Relaxed structures: F-43m TaRuSb(110) on P21/m HfSe3(001)

3 cells of TaRuSb(110) on 4 of HfSe3(001), with [1-1-2] along [010]; the film is strained by +1.1% and −1.0% in the plane and +0.0% along its normal. The learned potential PET-MAD placed the film on the substrate, for up to three pairs of terminations. DFT then relaxed up to 6 Å on each side of the interface, with the rest of the substrate held and the rest of the film rigid, and the same atoms of each slab alone.

The interface (24 Hf, 33 Ru, 33 Sb, 72 Se and 33 Ta atoms), relaxed in r2SCAN+rVV10:
195
Lattice="7.4461 0 0 0 10.7531 0 0 0 64" pbc="T T F"
Se 0.932 5.163 7.234
Se 4.656 5.163 7.234
Se 0.932 10.54 7.234
Se 4.656 10.54 7.234
Se 0.925 2.143 7.255
Se 4.648 2.143 7.255
Se 0.925 7.519 7.255
Se 4.648 7.519 7.255
Hf 2.79 0.96 8.856
Hf 6.513 0.96 8.856
Hf 2.79 6.336 8.856
Hf 6.513 6.336 8.856
Se 2.792 3.65 9.845
Se 6.516 3.65 9.845
Se 2.792 9.026 9.845
Se 6.516 9.026 9.845
Se 0.93 0.956 10.825
Se 4.653 0.956 10.825
Se 0.93 6.333 10.825
Se 4.653 6.333 10.825
Hf 0.931 3.645 11.812
Hf 4.654 3.645 11.812
Hf 0.931 9.022 11.812
Hf 4.654 9.022 11.812
Se 2.792 2.452 13.41
Se 6.515 2.452 13.41
Se 2.792 4.816 13.442
Se 6.515 4.816 13.442
Se 2.792 7.828 13.41
Se 6.515 7.828 13.41
Se 2.792 10.193 13.442
Se 6.515 10.193 13.442
Se 0.931 1.014 16.653
Se 4.654 1.014 16.653
Se 0.931 3.378 16.685
Se 4.654 3.378 16.685
Se 0.931 6.39 16.653
Se 4.654 6.39 16.653
Se 0.931 8.754 16.685
Se 4.654 8.754 16.685
Hf 2.792 2.184 18.282
Hf 6.515 2.184 18.282
Hf 2.792 7.561 18.282
Hf 6.515 7.561 18.282
Se 2.792 4.875 19.261
Se 6.515 4.875 19.261
Se 2.792 10.252 19.261
Se 6.515 10.252 19.261
Se 0.931 2.185 20.249
Se 4.654 2.185 20.249
Se 0.931 7.561 20.249
Se 4.654 7.561 20.249
Hf 0.931 4.876 21.228
Hf 4.654 4.876 21.228
Hf 0.931 10.253 21.228
Hf 4.654 10.253 21.228
Se 2.792 3.683 22.825
Se 6.515 3.683 22.825
Se 2.792 9.059 22.825
Se 6.515 9.059 22.825
Se 2.792 0.67 22.858
Se 6.515 0.67 22.858
Se 2.792 6.047 22.858
Se 6.515 6.047 22.858
Se 0.931 2.244 26.068
Se 4.654 2.244 26.068
Se 0.931 4.609 26.1
Se 4.654 4.609 26.1
Se 0.931 7.621 26.068
Se 4.654 7.621 26.068
Se 0.931 9.985 26.1
Se 4.654 9.985 26.1
Hf 2.792 3.415 27.698
Hf 6.515 3.415 27.698
Hf 2.792 8.792 27.698
Hf 6.515 8.792 27.698
Se 6.656 6.137 28.643
Se 2.669 0.682 28.678
Se 6.562 0.762 28.734
Se 2.749 6.071 28.698
Se 4.658 8.797 29.589
Se 4.65 3.414 29.663
Se 0.94 8.788 29.705
Se 0.933 3.407 29.75
Hf 4.763 6.199 30.436
Hf 4.558 0.642 30.493
Hf 0.907 0.705 30.846
Hf 0.982 6.085 30.818
Se 2.955 1.998 32.022
Se 6.298 4.841 31.974
Se 3.038 7.401 32.096
Se 6.267 10.175 32.142
Se 6.555 7.256 32.289
Se 2.856 10.216 32.352
Se 1.941 4.941 33.427
Se 7.354 1.86 33.475
Ta 5.705 0.019 34.785
Ta 3.064 7.23 34.828
Ru 3.219 9.872 34.852
Sb 5.377 5.456 34.984
Ru 0.467 6.425 34.968
Sb 0.639 9.087 35.009
Sb 3.135 1.763 35.134
Ru 5.525 2.753 35.094
Ta 0.431 3.741 35.11
Ta 1.82 0.076 37.087
Ru 1.758 2.835 37.123
Ta 4.254 3.716 37.137
Sb 1.748 5.533 37.133
Ru 4.211 6.427 37.135
Ta 6.711 7.299 37.098
Sb 4.273 9.073 37.087
Ru 6.759 9.976 37.127
Sb 6.729 1.847 37.194
Ta 5.486 0.115 39.286
Sb 2.995 1.898 39.3
Ru 5.486 2.824 39.307
Ta 0.518 3.722 39.296
Sb 5.471 5.497 39.293
Ru 0.52 6.4 39.291
Ta 3 7.308 39.288
Sb 0.52 9.068 39.3
Ru 3.014 9.984 39.274
Ta 1.763 0.128 41.463
Sb 6.721 1.903 41.459
Ru 1.765 2.819 41.461
Ta 4.245 3.713 41.463
Sb 1.757 5.487 41.459
Ru 4.247 6.403 41.461
Ta 6.727 7.297 41.463
Sb 4.239 9.072 41.459
Ru 6.729 9.988 41.461
Ta 5.486 0.128 43.634
Sb 2.998 1.903 43.63
Ru 5.488 2.819 43.632
Ta 0.522 3.713 43.634
Sb 5.48 5.487 43.63
Ru 0.524 6.403 43.632
Ta 3.004 7.297 43.634
Sb 0.516 9.072 43.63
Ru 3.006 9.988 43.632
Ta 1.763 0.128 45.805
Sb 6.721 1.903 45.801
Ru 1.765 2.819 45.803
Ta 4.245 3.713 45.805
Sb 1.757 5.487 45.801
Ru 4.247 6.403 45.803
Ta 6.727 7.297 45.805
Sb 4.239 9.072 45.801
Ru 6.729 9.988 45.803
Ta 5.486 0.128 47.976
Sb 2.998 1.903 47.972
Ru 5.488 2.819 47.974
Ta 0.522 3.713 47.976
Sb 5.48 5.487 47.972
Ru 0.524 6.403 47.974
Ta 3.004 7.297 47.976
Sb 0.516 9.072 47.972
Ru 3.006 9.988 47.974
Ta 1.763 0.128 50.147
Sb 6.721 1.903 50.143
Ru 1.765 2.819 50.145
Ta 4.245 3.713 50.147
Sb 1.757 5.487 50.143
Ru 4.247 6.403 50.145
Ta 6.727 7.297 50.147
Sb 4.239 9.072 50.143
Ru 6.729 9.988 50.145
Ta 5.479 0.133 52.282
Sb 2.998 1.903 52.325
Ru 5.49 2.816 52.293
Ta 0.514 3.717 52.282
Sb 5.479 5.488 52.325
Ru 0.526 6.401 52.293
Ta 2.997 7.302 52.282
Sb 0.515 9.072 52.325
Ru 3.008 9.985 52.293
Sb 6.738 1.89 54.41
Sb 1.774 5.474 54.41
Sb 4.256 9.059 54.41
Ta 1.78 0.12 54.539
Ru 1.732 2.841 54.468
Ta 4.262 3.704 54.539
Ru 4.214 6.425 54.468
Ta 6.744 7.289 54.539
Ru 6.696 10.009 54.468
Ta 5.484 0.122 56.509
Ru 5.523 2.791 56.508
Ta 0.52 3.707 56.509
Ru 0.559 6.375 56.508
Ta 3.002 7.291 56.509
Ru 3.041 9.96 56.508
Sb 2.912 1.951 56.81
Sb 5.394 5.535 56.81
Sb 0.43 9.12 56.81

The strained slab of F-43m TaRuSb(110) alone (33 Ru, 33 Sb and 33 Ta atoms), relaxed in r2SCAN+rVV10:
99
Lattice="7.4461 0 0 0 10.7531 0 0 0 35.84" pbc="T T F"
Sb 2.894 1.96 6.843
Sb 5.376 5.545 6.843
Sb 0.412 9.129 6.843
Ta 5.5 0.097 7.236
Ru 5.548 2.754 7.207
Ta 0.536 3.682 7.236
Ru 0.584 6.339 7.207
Ta 3.018 7.266 7.236
Ru 3.066 9.923 7.207
Ta 1.866 0.071 9.178
Ru 1.803 2.804 9.234
Ta 4.348 3.655 9.178
Ru 4.285 6.388 9.234
Ta 6.83 7.239 9.178
Ru 6.767 9.972 9.234
Sb 6.803 1.85 9.291
Sb 1.839 5.435 9.291
Sb 4.321 9.019 9.291
Ta 5.547 0.094 11.424
Sb 3.059 1.869 11.398
Ru 5.552 2.783 11.419
Ta 0.583 3.679 11.424
Sb 5.541 5.453 11.398
Ru 0.588 6.367 11.419
Ta 3.065 7.263 11.424
Sb 0.577 9.038 11.398
Ru 3.07 9.952 11.419
Ta 1.825 0.094 13.58
Sb 6.783 1.868 13.577
Ru 1.827 2.784 13.579
Ta 4.307 3.678 13.58
Sb 1.819 5.453 13.577
Ru 4.309 6.369 13.579
Ta 6.789 7.262 13.58
Sb 4.301 9.037 13.577
Ru 6.791 9.953 13.579
Sb 3.06 1.868 15.748
Ru 5.55 2.784 15.75
Sb 5.542 5.453 15.748
Ru 0.586 6.369 15.75
Sb 0.578 9.037 15.748
Ru 3.068 9.953 15.75
Ta 5.548 0.094 15.751
Ta 0.584 3.678 15.751
Ta 3.066 7.262 15.751
Ta 1.825 0.094 17.922
Sb 6.783 1.868 17.919
Ru 1.827 2.784 17.921
Ta 4.307 3.678 17.922
Sb 1.819 5.453 17.919
Ru 4.309 6.369 17.921
Ta 6.789 7.262 17.922
Sb 4.301 9.037 17.919
Ru 6.791 9.953 17.921
Ta 5.548 0.094 20.093
Sb 3.06 1.868 20.09
Ru 5.55 2.784 20.092
Ta 0.584 3.678 20.093
Sb 5.542 5.453 20.09
Ru 0.586 6.369 20.092
Ta 3.066 7.262 20.093
Sb 0.578 9.037 20.09
Ru 3.068 9.953 20.092
Ta 1.825 0.094 22.264
Sb 6.783 1.868 22.261
Ru 1.827 2.784 22.263
Ta 4.307 3.678 22.264
Sb 1.819 5.453 22.261
Ru 4.309 6.369 22.263
Ta 6.789 7.262 22.264
Sb 4.301 9.037 22.261
Ru 6.791 9.953 22.263
Ta 5.54 0.098 24.399
Sb 3.059 1.869 24.442
Ru 5.552 2.781 24.41
Ta 0.576 3.683 24.399
Sb 5.541 5.453 24.442
Ru 0.588 6.366 24.41
Ta 3.058 7.267 24.399
Sb 0.577 9.037 24.442
Ru 3.07 9.95 24.41
Sb 6.8 1.855 26.527
Sb 1.835 5.439 26.527
Sb 4.317 9.024 26.527
Ru 1.794 2.806 26.586
Ru 4.276 6.39 26.586
Ru 6.758 9.975 26.586
Ta 1.842 0.085 26.657
Ta 4.324 3.67 26.657
Ta 6.806 7.254 26.657
Ta 5.545 0.088 28.626
Ru 5.585 2.756 28.626
Ta 0.582 3.672 28.626
Ru 0.621 6.34 28.626
Ta 3.064 7.256 28.626
Ru 3.103 9.925 28.626
Sb 2.974 1.916 28.928
Sb 5.456 5.501 28.928
Sb 0.492 9.085 28.928
